Relaxed structures from a DFT study of the etch step (*N)2(*NH)Si(NH2) + HF(g) → (*N)2SiF(NH2)···*NH2 (HF adding across the Si-N back bond (to *NH)) on amorphous Si3N4 with 4.3 NH2 and 4.3 NH per nm²

They can include metastable forms, forms that only their symmetry keeps from distorting, and reference structures, such as a clean host or a free molecule. Many lattices were held, and may come from another functional. Learned potentials proposed many of the starting structures, and made any amorphous part.

A slab (1 F, 29 H, 46 N and 31 Si atoms), relaxed in r2SCAN+rVV10 with the first 39 atoms held:
107
Lattice="10.7284 0 0 0.5929 10.8538 0 0 0 22.5" pbc="T T F"
H 2.188 4.547 6
H 5.754 2.33 6.18
H 10.494 4.261 6.169
H 3.997 7.335 6.398
H 6.981 8.052 6.418
H 3.483 2.948 6.589
H 6.258 10.457 6.727
H 5.228 4.859 6.786
Si 1.007 4.577 6.898
H 1.956 8.568 7.009
H 10.335 1.802 7.179
N 3.734 6.919 7.282
Si 5.192 1.868 7.478
N 3.711 2.662 7.536
N 8.811 6.255 7.483
H 2.967 10.382 7.474
N 5.474 0.144 7.553
H 8.732 0.884 7.606
H 11.187 8.916 7.608
N 0.959 6.191 7.706
Si 7.428 7.49 7.714
N 8.138 0.096 7.828
Si 4.791 5.75 7.882
Si 2.231 7.385 7.867
N 10.335 8.554 8.019
N 1.193 3.546 8.275
Si 10.277 6.88 8.401
N 3.258 10.443 8.433
Si 10.619 2.415 8.501
N 6.178 6.616 8.522
Si 6.697 0.455 8.707
N 6.376 2.136 8.839
Si 2.889 3.427 8.774
Si 9.291 9.658 8.783
Si 8.696 4.95 8.914
N 7.897 8.588 8.904
N 9.094 3.269 8.985
N 3.942 4.813 9.137
N 2.371 7.853 9.543
Si 2.209 0.772 9.625
N 0.485 1.08 9.591
Si 3.514 9.245 9.624
Si 7.538 2.999 9.779
N 9.824 5.939 9.775
N 7.283 4.707 9.916
N 3.062 2.228 10.002
N 5.034 8.661 10.069
Si 6.73 8.957 10.147
Si 6.475 6.211 10.216
N 7.02 10.668 10.304
N 9.577 10.428 10.415
Si 3.971 5.048 10.84
N 3.3 10.501 10.825
Si 10.515 0.112 10.963
Si 1.944 7.017 11.108
N 7.168 7.576 11.12
N 8.117 2.154 11.184
Si 7.718 0.43 11.254
N 2.339 5.3 11.279
N 5.067 6.253 11.257
Si 10.037 5.635 11.427
Si 3.651 2.37 11.64
N 4.653 3.706 11.61
Si 4.682 7.898 11.636
N 10.606 4.015 11.745
N 11.091 6.934 11.819
N 0.845 9.527 11.775
Si 9.546 2.674 12.159
N 3.018 7.926 12.151
N 4.564 1.11 12.348
N 10.514 1.231 12.318
Si 4.21 10.57 12.293
Si 1.503 4.198 12.388
N 8.657 5.766 12.415
H 5.139 3.917 12.472
N 2.223 2.614 12.598
N 5.225 9.212 12.627
Si 7.846 7.23 12.655
Si 10.618 8.362 12.664
N 7.261 0.282 12.936
Si 2.096 9.232 12.935
H 8.559 5.016 13.1
N 8.984 8.429 13.077
Si 1.274 1.323 13.279
H 8.582 9.337 13.308
N 2.857 10.707 13.384
Si 5.825 1.077 13.5
H 8.044 0.494 13.553
H 5.469 9.033 13.595
N 8.953 3.165 13.716
H 6.724 3.293 13.817
H 6.026 6.367 13.933
N 1.606 4.902 13.952
N 6.717 7.105 13.953
N 0.948 8.6 14.031
H 1.31 5.862 14.061
N 6.151 2.575 14.237
H 8.368 2.539 14.255
H 9.725 3.455 14.312
F 5.276 0.207 14.736
H 1.318 4.327 14.733
H 1.095 7.975 14.808
N 0.787 1.829 14.861
H 5.482 2.951 14.895
H 7.084 7.218 14.888
H 10.761 1.278 15.257
H 1.553 1.817 15.527

A slab (1 F, 29 H, 46 N and 31 Si atoms), relaxed in r2SCAN+rVV10 with the first 39 atoms held:
107
Lattice="10.7284 0 0 0.5929 10.8538 0 0 0 22.5" pbc="T T F"
H 2.188 4.547 6
H 5.754 2.33 6.18
H 10.494 4.261 6.169
H 3.997 7.335 6.398
H 6.981 8.052 6.418
H 3.483 2.948 6.589
H 6.258 10.457 6.727
H 5.228 4.859 6.786
Si 1.007 4.577 6.898
H 1.956 8.568 7.009
H 10.335 1.802 7.179
N 3.734 6.919 7.282
Si 5.192 1.868 7.478
N 3.711 2.662 7.536
N 8.811 6.255 7.483
H 2.967 10.382 7.474
N 5.474 0.144 7.553
H 8.732 0.884 7.606
H 11.187 8.916 7.608
N 0.959 6.191 7.706
Si 7.428 7.49 7.714
N 8.138 0.096 7.828
Si 4.791 5.75 7.882
Si 2.231 7.385 7.867
N 10.335 8.554 8.019
N 1.193 3.546 8.275
Si 10.277 6.88 8.401
N 3.258 10.443 8.433
Si 10.619 2.415 8.501
N 6.178 6.616 8.522
Si 6.697 0.455 8.707
N 6.376 2.136 8.839
Si 2.889 3.427 8.774
Si 9.291 9.658 8.783
Si 8.696 4.95 8.914
N 7.897 8.588 8.904
N 9.094 3.269 8.985
N 3.942 4.813 9.137
N 2.371 7.853 9.543
Si 2.26 0.796 9.616
N 0.538 1.141 9.565
Si 3.481 9.262 9.631
Si 7.5 3.025 9.839
N 9.798 5.966 9.784
N 7.274 4.736 9.895
N 3.076 2.26 9.996
N 4.977 8.631 10.005
Si 6.636 8.907 10.037
Si 6.422 6.195 10.217
N 7.093 10.525 10.34
N 9.64 10.541 10.312
Si 3.913 5.098 10.825
N 3.421 10.56 10.806
Si 10.522 0.278 10.903
Si 1.96 7.071 11.104
N 7.04 7.583 11.093
N 5.008 6.286 11.245
N 2.288 5.35 11.267
Si 10.037 5.751 11.445
N 7.794 2.443 11.464
Si 8.417 10.342 11.49
Si 3.635 2.451 11.626
N 4.618 3.793 11.605
Si 4.694 7.945 11.615
N 0.961 9.687 11.603
N 10.533 4.121 11.805
N 11.103 7.064 11.753
N 3.03 7.998 12.144
N 4.731 1.27 12.237
N 10.456 1.357 12.28
Si 9.445 2.798 12.283
Si 4.365 10.706 12.26
Si 1.463 4.262 12.396
Si 10.628 8.585 12.419
N 8.948 8.875 12.357
Si 6.426 1.803 12.521
H 5.054 4.019 12.497
N 8.725 6.027 12.507
Si 7.916 7.511 12.542
N 2.204 2.687 12.58
N 5.272 9.282 12.587
Si 2.134 9.37 12.842
N 7.314 0.36 12.925
H 8.588 5.331 13.235
Si 1.254 1.393 13.253
N 2.943 10.828 13.319
H 5.611 9.071 13.522
H 7.371 10.523 13.454
N 6.211 2.923 13.793
N 9.035 3.275 13.905
N 0.846 8.821 13.866
N 1.581 4.962 13.957
N 7.049 7.641 14.04
H 7.019 3.428 14.136
H 1.268 5.91 14.11
H 8.282 0.477 14.18
H 9.869 3.662 14.34
H 6.51 6.832 14.331
H 8.739 2.515 14.514
H 5.524 2.724 14.505
H 0.92 8.204 14.662
N 0.752 1.782 14.848
H 1.425 4.365 14.759
H 7.618 7.951 14.82
F 8.686 0.557 15.079
H 10.616 1.322 15.125
H 1.457 1.59 15.55

A slab (1 F, 29 H, 46 N and 31 Si atoms), relaxed in r2SCAN+rVV10 with the first 39 atoms held:
107
Lattice="10.7284 0 0 0.5929 10.8538 0 0 0 22.5" pbc="T T F"
H 2.188 4.547 6
H 5.754 2.33 6.18
H 10.494 4.261 6.169
H 3.997 7.335 6.398
H 6.981 8.052 6.418
H 3.483 2.948 6.589
H 6.258 10.457 6.727
H 5.228 4.859 6.786
Si 1.007 4.577 6.898
H 1.956 8.568 7.009
H 10.335 1.802 7.179
N 3.734 6.919 7.282
Si 5.192 1.868 7.478
N 3.711 2.662 7.536
N 8.811 6.255 7.483
H 2.967 10.382 7.474
N 5.474 0.144 7.553
H 8.732 0.884 7.606
H 11.187 8.916 7.608
N 0.959 6.191 7.706
Si 7.428 7.49 7.714
N 8.138 0.096 7.828
Si 4.791 5.75 7.882
Si 2.231 7.385 7.867
N 10.335 8.554 8.019
N 1.193 3.546 8.275
Si 10.277 6.88 8.401
N 3.258 10.443 8.433
Si 10.619 2.415 8.501
N 6.178 6.616 8.522
Si 6.697 0.455 8.707
N 6.376 2.136 8.839
Si 2.889 3.427 8.774
Si 9.291 9.658 8.783
Si 8.696 4.95 8.914
N 7.897 8.588 8.904
N 9.094 3.269 8.985
N 3.942 4.813 9.137
N 2.371 7.853 9.543
Si 2.261 0.794 9.618
N 0.539 1.14 9.566
Si 3.485 9.26 9.63
Si 7.493 3.035 9.832
N 9.802 5.961 9.787
N 7.271 4.743 9.884
N 3.08 2.264 9.998
N 4.979 8.623 9.998
Si 6.637 8.918 10.041
Si 6.426 6.203 10.216
N 7.103 10.532 10.345
N 9.644 10.514 10.313
Si 3.915 5.1 10.819
N 3.426 10.558 10.807
Si 10.52 0.266 10.9
Si 1.962 7.069 11.103
N 7.036 7.592 11.102
N 2.291 5.344 11.266
N 5.013 6.28 11.25
Si 10.035 5.742 11.448
N 7.768 2.476 11.456
Si 8.428 10.317 11.511
Si 3.64 2.448 11.625
N 4.631 3.796 11.621
Si 4.702 7.944 11.618
N 0.965 9.68 11.61
N 10.527 4.114 11.832
N 11.109 7.05 11.763
N 3.034 7.994 12.142
N 4.734 1.269 12.226
N 10.465 1.355 12.271
Si 9.427 2.778 12.283
Si 4.372 10.702 12.264
Si 1.464 4.262 12.399
Si 10.641 8.573 12.425
N 8.965 8.853 12.373
Si 6.444 1.744 12.506
H 4.982 4.112 12.515
N 8.707 6.007 12.496
Si 7.922 7.505 12.549
N 2.215 2.69 12.581
N 5.259 9.279 12.586
Si 2.143 9.367 12.843
N 7.367 0.368 12.876
Si 1.255 1.395 13.236
H 8.613 5.335 13.251
N 2.94 10.835 13.315
H 5.777 9.124 13.445
H 8.034 10.8 13.79
N 8.991 3.226 13.906
N 0.86 8.814 13.875
N 6.235 2.702 13.966
N 1.625 4.972 13.956
N 7.061 7.643 14.041
H 6.847 3.507 14.071
H 1.34 5.933 14.084
H 5.277 2.914 14.215
H 9.823 3.561 14.386
H 6.518 6.856 14.374
H 8.623 2.477 14.488
H 0.949 8.179 14.655
N 0.765 1.821 14.834
H 1.397 4.397 14.757
H 7.57 8.056 14.812
H 6.811 1.781 15.108
H 10.653 1.354 15.157
H 1.49 1.669 15.526
F 7.318 1.212 15.743

A slab (1 F, 29 H, 46 N and 31 Si atoms), relaxed in r2SCAN+rVV10 with the first 39 atoms held:
107
Lattice="10.7284 0 0 0.5929 10.8538 0 0 0 22.5" pbc="T T F"
H 2.188 4.547 6
H 5.754 2.33 6.18
H 10.494 4.261 6.169
H 3.997 7.335 6.398
H 6.981 8.052 6.418
H 3.483 2.948 6.589
H 6.258 10.457 6.727
H 5.228 4.859 6.786
Si 1.007 4.577 6.898
H 1.956 8.568 7.009
H 10.335 1.802 7.179
N 3.734 6.919 7.282
Si 5.192 1.868 7.478
N 3.711 2.662 7.536
N 8.811 6.255 7.483
H 2.967 10.382 7.474
N 5.474 0.144 7.553
H 8.732 0.884 7.606
H 11.187 8.916 7.608
N 0.959 6.191 7.706
Si 7.428 7.49 7.714
N 8.138 0.096 7.828
Si 4.791 5.75 7.882
Si 2.231 7.385 7.867
N 10.335 8.554 8.019
N 1.193 3.546 8.275
Si 10.277 6.88 8.401
N 3.258 10.443 8.433
Si 10.619 2.415 8.501
N 6.178 6.616 8.522
Si 6.697 0.455 8.707
N 6.376 2.136 8.839
Si 2.889 3.427 8.774
Si 9.291 9.658 8.783
Si 8.696 4.95 8.914
N 7.897 8.588 8.904
N 9.094 3.269 8.985
N 3.942 4.813 9.137
N 2.371 7.853 9.543
Si 2.263 0.797 9.617
N 0.543 1.146 9.568
Si 3.485 9.261 9.63
Si 7.493 3.027 9.841
N 9.794 5.967 9.785
N 7.273 4.737 9.891
N 3.077 2.266 10
N 4.982 8.629 10.01
Si 6.642 8.906 10.041
Si 6.423 6.194 10.216
N 7.097 10.524 10.338
N 9.642 10.55 10.308
Si 3.92 5.096 10.827
N 3.423 10.558 10.805
Si 10.523 0.285 10.903
Si 1.965 7.07 11.103
N 7.056 7.573 11.09
N 5.012 6.287 11.245
N 2.296 5.349 11.272
Si 10.048 5.745 11.437
N 7.773 2.461 11.471
Si 8.422 10.352 11.489
Si 3.643 2.451 11.628
N 4.631 3.797 11.628
Si 4.692 7.944 11.619
N 0.968 9.691 11.594
N 11.108 7.064 11.748
N 10.536 4.115 11.806
N 3.031 7.997 12.146
N 4.737 1.265 12.212
N 10.458 1.362 12.284
Si 9.424 2.786 12.289
N 8.958 8.883 12.343
Si 4.371 10.707 12.255
Si 1.463 4.265 12.399
Si 10.634 8.591 12.406
H 5.036 4.061 12.522
N 8.718 6.016 12.501
Si 7.932 7.523 12.536
Si 6.435 1.783 12.558
N 2.212 2.69 12.587
N 5.275 9.279 12.588
Si 2.137 9.374 12.837
N 7.348 0.365 12.92
Si 1.257 1.398 13.246
N 2.944 10.833 13.315
H 8.911 5.6 13.404
H 5.618 9.081 13.523
H 7.485 10.533 13.522
N 6.128 2.785 13.928
N 8.927 3.067 13.916
N 1.602 4.998 13.946
N 0.85 8.822 13.855
H 8.356 3.89 14.047
H 1.409 5.987 14.026
N 7.111 7.659 14.053
H 8.456 0.47 14.251
H 5.236 2.599 14.368
H 6.612 6.856 14.415
H 6.874 2.805 14.61
H 9.692 3.039 14.584
H 1.269 4.481 14.748
H 0.909 8.229 14.669
N 0.713 1.801 14.829
H 7.628 8.112 14.796
F 8.83 0.285 15.12
H 10.665 1.214 15.137
H 1.439 1.774 15.536

A slab (1 F, 29 H, 46 N and 31 Si atoms), relaxed in r2SCAN+rVV10 with the first 39 atoms held:
107
Lattice="10.7284 0 0 0.5929 10.8538 0 0 0 22.5" pbc="T T F"
H 2.188 4.547 6
H 5.754 2.33 6.18
H 10.494 4.261 6.169
H 3.997 7.335 6.398
H 6.981 8.052 6.418
H 3.483 2.948 6.589
H 6.258 10.457 6.727
H 5.228 4.859 6.786
Si 1.007 4.577 6.898
H 1.956 8.568 7.009
H 10.335 1.802 7.179
N 3.734 6.919 7.282
Si 5.192 1.868 7.478
N 3.711 2.662 7.536
N 8.811 6.255 7.483
H 2.967 10.382 7.474
N 5.474 0.144 7.553
H 8.732 0.884 7.606
H 11.187 8.916 7.608
N 0.959 6.191 7.706
Si 7.428 7.49 7.714
N 8.138 0.096 7.828
Si 4.791 5.75 7.882
Si 2.231 7.385 7.867
N 10.335 8.554 8.019
N 1.193 3.546 8.275
Si 10.277 6.88 8.401
N 3.258 10.443 8.433
Si 10.619 2.415 8.501
N 6.178 6.616 8.522
Si 6.697 0.455 8.707
N 6.376 2.136 8.839
Si 2.889 3.427 8.774
Si 9.291 9.658 8.783
Si 8.696 4.95 8.914
N 7.897 8.588 8.904
N 9.094 3.269 8.985
N 3.942 4.813 9.137
N 2.371 7.853 9.543
Si 2.262 0.792 9.62
N 0.541 1.14 9.56
Si 3.49 9.259 9.626
Si 7.494 3.032 9.841
N 9.803 5.954 9.786
N 7.271 4.743 9.885
N 3.08 2.256 9.993
N 4.979 8.619 9.998
Si 6.637 8.918 10.041
Si 6.426 6.202 10.218
N 7.098 10.533 10.347
N 9.642 10.523 10.308
Si 3.931 5.087 10.825
N 3.425 10.551 10.812
Si 10.515 0.283 10.89
Si 1.973 7.056 11.089
N 7.029 7.595 11.109
N 2.309 5.34 11.284
N 5.014 6.28 11.251
Si 10.037 5.737 11.449
N 7.783 2.477 11.463
Si 8.42 10.328 11.508
Si 3.655 2.443 11.618
N 4.642 3.782 11.595
Si 4.709 7.94 11.621
N 0.964 9.696 11.6
N 0.385 7.055 11.714
N 10.531 4.113 11.848
N 3.027 7.982 12.147
N 4.74 1.263 12.238
N 10.47 1.356 12.268
Si 9.426 2.776 12.286
Si 10.639 8.562 12.349
N 8.977 8.856 12.339
Si 4.377 10.702 12.271
Si 1.464 4.264 12.4
Si 6.45 1.76 12.547
H 5.111 3.992 12.473
N 8.71 6.011 12.494
Si 7.933 7.512 12.546
N 2.222 2.692 12.569
N 5.239 9.268 12.603
Si 2.149 9.37 12.809
N 7.33 0.336 12.886
Si 1.263 1.408 13.23
H 8.651 5.368 13.277
N 2.928 10.828 13.315
H 5.844 9.144 13.408
H 7.688 0.041 13.785
N 6.205 2.866 13.828
N 9.011 3.179 13.928
N 1.484 5.061 13.937
N 0.841 8.774 13.863
H 2.229 5.736 14.06
N 7.108 7.688 14.052
H 6.977 3.409 14.19
H 8.643 2.387 14.449
H 9.861 3.446 14.421
H 6.592 6.902 14.424
H 0.986 7.953 14.444
H 5.471 2.683 14.495
H 10.742 9.782 14.648
H 1.431 4.453 14.746
N 0.787 1.852 14.827
H 7.655 8.12 14.787
F 10.111 10.421 15.122
H 10.762 1.268 15.186
H 1.558 1.795 15.483

A slab (1 F, 29 H, 46 N and 31 Si atoms), relaxed in r2SCAN+rVV10 with the first 39 atoms held:
107
Lattice="10.7284 0 0 0.5929 10.8538 0 0 0 22.5" pbc="T T F"
H 2.188 4.547 6
H 5.754 2.33 6.18
H 10.494 4.261 6.169
H 3.997 7.335 6.398
H 6.981 8.052 6.418
H 3.483 2.948 6.589
H 6.258 10.457 6.727
H 5.228 4.859 6.786
Si 1.007 4.577 6.898
H 1.956 8.568 7.009
H 10.335 1.802 7.179
N 3.734 6.919 7.282
Si 5.192 1.868 7.478
N 3.711 2.662 7.536
N 8.811 6.255 7.483
H 2.967 10.382 7.474
N 5.474 0.144 7.553
H 8.732 0.884 7.606
H 11.187 8.916 7.608
N 0.959 6.191 7.706
Si 7.428 7.49 7.714
N 8.138 0.096 7.828
Si 4.791 5.75 7.882
Si 2.231 7.385 7.867
N 10.335 8.554 8.019
N 1.193 3.546 8.275
Si 10.277 6.88 8.401
N 3.258 10.443 8.433
Si 10.619 2.415 8.501
N 6.178 6.616 8.522
Si 6.697 0.455 8.707
N 6.376 2.136 8.839
Si 2.889 3.427 8.774
Si 9.291 9.658 8.783
Si 8.696 4.95 8.914
N 7.897 8.588 8.904
N 9.094 3.269 8.985
N 3.942 4.813 9.137
N 2.371 7.853 9.543
Si 2.2 0.77 9.622
N 0.477 1.079 9.587
Si 3.512 9.245 9.623
Si 7.552 2.991 9.76
N 9.821 5.937 9.775
N 7.274 4.7 9.916
N 3.056 2.225 10.005
N 5.033 8.668 10.066
Si 6.728 8.959 10.146
Si 6.478 6.219 10.21
N 7.013 10.669 10.302
N 9.566 10.435 10.416
N 3.288 10.499 10.821
Si 3.963 5.055 10.854
Si 10.502 0.121 10.966
Si 1.943 7.017 11.109
N 7.169 7.579 11.118
N 8.09 2.157 11.175
N 5.065 6.262 11.231
Si 7.703 0.431 11.261
N 2.336 5.295 11.291
Si 10.032 5.635 11.43
Si 4.682 7.901 11.632
Si 3.627 2.377 11.654
H 5.597 3.63 11.659
N 4.593 3.746 11.738
N 10.593 4.01 11.741
N 11.087 6.939 11.81
N 0.839 9.535 11.775
N 3.017 7.93 12.148
Si 9.511 2.683 12.176
N 4.56 1.111 12.334
N 10.499 1.243 12.314
Si 4.198 10.572 12.282
Si 1.479 4.204 12.399
N 8.655 5.771 12.417
N 2.206 2.625 12.6
N 5.219 9.219 12.623
Si 7.843 7.234 12.658
Si 10.613 8.366 12.663
N 7.256 0.293 12.944
Si 2.09 9.238 12.932
H 8.573 5.013 13.1
N 8.98 8.436 13.079
Si 1.255 1.333 13.273
H 8.59 9.349 13.322
N 2.849 10.719 13.38
H 8.031 0.632 13.521
Si 5.791 1.034 13.514
H 5.452 9.031 13.592
N 8.828 3.119 13.68
H 5.455 3.323 13.844
H 7.861 2.93 13.945
H 6.031 6.34 13.896
N 6.694 7.104 13.938
N 1.559 4.92 13.958
H 1.269 5.885 14.034
N 0.947 8.598 14.027
N 5.998 2.569 14.257
H 9.457 3.228 14.464
F 5.337 0.099 14.743
H 1.191 4.366 14.721
N 0.746 1.851 14.843
H 1.098 7.97 14.801
H 7.057 7.197 14.877
H 10.753 1.269 15.254
H 5.883 2.582 15.262
H 1.509 1.916 15.508

A slab (1 F, 29 H, 46 N and 31 Si atoms), relaxed in r2SCAN+rVV10 with the first 39 atoms held:
107
Lattice="10.7284 0 0 0.5929 10.8538 0 0 0 22.5" pbc="T T F"
H 2.188 4.547 6
H 5.754 2.33 6.18
H 10.494 4.261 6.169
H 3.997 7.335 6.398
H 6.981 8.052 6.418
H 3.483 2.948 6.589
H 6.258 10.457 6.727
H 5.228 4.859 6.786
Si 1.007 4.577 6.898
H 1.956 8.568 7.009
H 10.335 1.802 7.179
N 3.734 6.919 7.282
Si 5.192 1.868 7.478
N 3.711 2.662 7.536
N 8.811 6.255 7.483
H 2.967 10.382 7.474
N 5.474 0.144 7.553
H 8.732 0.884 7.606
H 11.187 8.916 7.608
N 0.959 6.191 7.706
Si 7.428 7.49 7.714
N 8.138 0.096 7.828
Si 4.791 5.75 7.882
Si 2.231 7.385 7.867
N 10.335 8.554 8.019
N 1.193 3.546 8.275
Si 10.277 6.88 8.401
N 3.258 10.443 8.433
Si 10.619 2.415 8.501
N 6.178 6.616 8.522
Si 6.697 0.455 8.707
N 6.376 2.136 8.839
Si 2.889 3.427 8.774
Si 9.291 9.658 8.783
Si 8.696 4.95 8.914
N 7.897 8.588 8.904
N 9.094 3.269 8.985
N 3.942 4.813 9.137
N 2.371 7.853 9.543
Si 2.206 0.772 9.624
N 0.483 1.077 9.583
Si 3.515 9.245 9.624
Si 7.539 2.997 9.773
N 9.826 5.935 9.776
N 7.283 4.706 9.916
N 3.059 2.229 10.007
N 5.034 8.66 10.068
Si 6.73 8.956 10.146
Si 6.476 6.21 10.214
N 7.017 10.667 10.307
N 9.573 10.426 10.415
Si 3.977 5.044 10.843
N 3.298 10.502 10.824
Si 10.51 0.114 10.96
Si 1.947 7.014 11.107
N 7.172 7.574 11.117
N 8.116 2.148 11.163
Si 7.713 0.433 11.258
N 2.344 5.296 11.284
N 5.07 6.252 11.256
Si 10.043 5.633 11.428
Si 3.654 2.369 11.644
N 4.657 3.7 11.612
Si 4.68 7.896 11.634
N 10.603 4.012 11.762
N 11.092 6.936 11.813
N 0.844 9.53 11.777
Si 9.529 2.667 12.159
N 3.017 7.926 12.151
N 10.522 1.241 12.302
Si 4.197 10.566 12.294
N 4.555 1.106 12.371
H 5.303 3.874 12.37
Si 1.504 4.197 12.396
N 8.66 5.773 12.417
N 2.23 2.615 12.605
N 5.222 9.211 12.623
Si 7.846 7.242 12.656
Si 10.615 8.365 12.661
Si 2.09 9.231 12.938
N 7.289 0.309 12.952
H 8.609 5.065 13.141
N 8.982 8.443 13.077
Si 1.265 1.329 13.273
H 8.6 9.361 13.316
N 2.848 10.709 13.39
H 8.056 0.711 13.502
Si 5.809 1.005 13.516
H 5.452 9.027 13.593
N 8.806 2.962 13.692
H 7.818 3.179 13.752
H 6.04 6.35 13.934
N 6.714 7.103 13.948
N 1.614 4.913 13.956
H 1.351 5.886 14.037
N 0.945 8.591 14.03
N 5.955 2.567 14.253
H 5.04 2.973 14.433
H 9.365 3.341 14.444
F 5.342 0.033 14.716
H 1.246 4.363 14.723
N 0.732 1.853 14.831
H 1.089 7.963 14.804
H 7.058 7.259 14.885
H 6.463 2.575 15.132
H 10.654 1.349 15.183
H 1.455 1.833 15.543

A slab (1 F, 29 H, 46 N and 31 Si atoms), relaxed in r2SCAN+rVV10 with the first 39 atoms held:
107
Lattice="10.7284 0 0 0.5929 10.8538 0 0 0 22.5" pbc="T T F"
H 2.188 4.547 6
H 5.754 2.33 6.18
H 10.494 4.261 6.169
H 3.997 7.335 6.398
H 6.981 8.052 6.418
H 3.483 2.948 6.589
H 6.258 10.457 6.727
H 5.228 4.859 6.786
Si 1.007 4.577 6.898
H 1.956 8.568 7.009
H 10.335 1.802 7.179
N 3.734 6.919 7.282
Si 5.192 1.868 7.478
N 3.711 2.662 7.536
N 8.811 6.255 7.483
H 2.967 10.382 7.474
N 5.474 0.144 7.553
H 8.732 0.884 7.606
H 11.187 8.916 7.608
N 0.959 6.191 7.706
Si 7.428 7.49 7.714
N 8.138 0.096 7.828
Si 4.791 5.75 7.882
Si 2.231 7.385 7.867
N 10.335 8.554 8.019
N 1.193 3.546 8.275
Si 10.277 6.88 8.401
N 3.258 10.443 8.433
Si 10.619 2.415 8.501
N 6.178 6.616 8.522
Si 6.697 0.455 8.707
N 6.376 2.136 8.839
Si 2.889 3.427 8.774
Si 9.291 9.658 8.783
Si 8.696 4.95 8.914
N 7.897 8.588 8.904
N 9.094 3.269 8.985
N 3.942 4.813 9.137
N 2.371 7.853 9.543
Si 2.208 0.771 9.625
N 0.485 1.081 9.591
Si 3.514 9.245 9.624
Si 7.538 2.999 9.779
N 9.825 5.938 9.775
N 7.282 4.707 9.915
N 3.062 2.228 10.002
N 5.034 8.662 10.068
Si 6.73 8.957 10.147
Si 6.475 6.21 10.216
N 7.02 10.668 10.303
N 9.577 10.429 10.415
Si 3.969 5.049 10.839
N 3.299 10.501 10.825
Si 10.514 0.113 10.964
Si 1.943 7.018 11.107
N 7.168 7.576 11.121
N 8.115 2.155 11.186
Si 7.718 0.429 11.255
N 2.338 5.301 11.277
N 5.066 6.253 11.257
Si 10.038 5.635 11.427
Si 3.649 2.37 11.64
N 4.651 3.707 11.613
Si 4.681 7.899 11.635
N 10.607 4.015 11.745
N 11.091 6.935 11.818
N 0.845 9.528 11.776
Si 9.544 2.675 12.162
N 3.018 7.926 12.15
N 4.564 1.11 12.347
N 10.514 1.232 12.317
Si 4.21 10.57 12.293
Si 1.504 4.198 12.388
N 8.658 5.765 12.415
H 5.119 3.925 12.482
N 2.222 2.613 12.598
N 5.224 9.211 12.628
Si 7.846 7.229 12.655
Si 10.618 8.362 12.665
N 7.259 0.281 12.935
Si 2.096 9.233 12.935
H 8.57 5.018 13.105
N 8.985 8.426 13.08
Si 1.273 1.323 13.278
H 8.585 9.331 13.324
N 2.857 10.708 13.385
Si 5.826 1.081 13.496
H 8.042 0.498 13.552
H 5.479 9.035 13.594
N 8.955 3.166 13.718
H 6.694 3.312 13.776
H 5.992 6.4 13.906
N 1.614 4.903 13.951
N 6.715 7.106 13.952
N 0.949 8.598 14.031
H 1.317 5.863 14.059
N 6.156 2.585 14.224
H 8.329 2.568 14.242
H 9.731 3.419 14.325
F 5.281 0.224 14.742
H 1.324 4.329 14.733
H 1.096 7.973 14.808
N 0.782 1.827 14.86
H 5.498 2.955 14.895
H 7.093 7.161 14.888
H 10.752 1.278 15.25
H 1.544 1.812 15.53
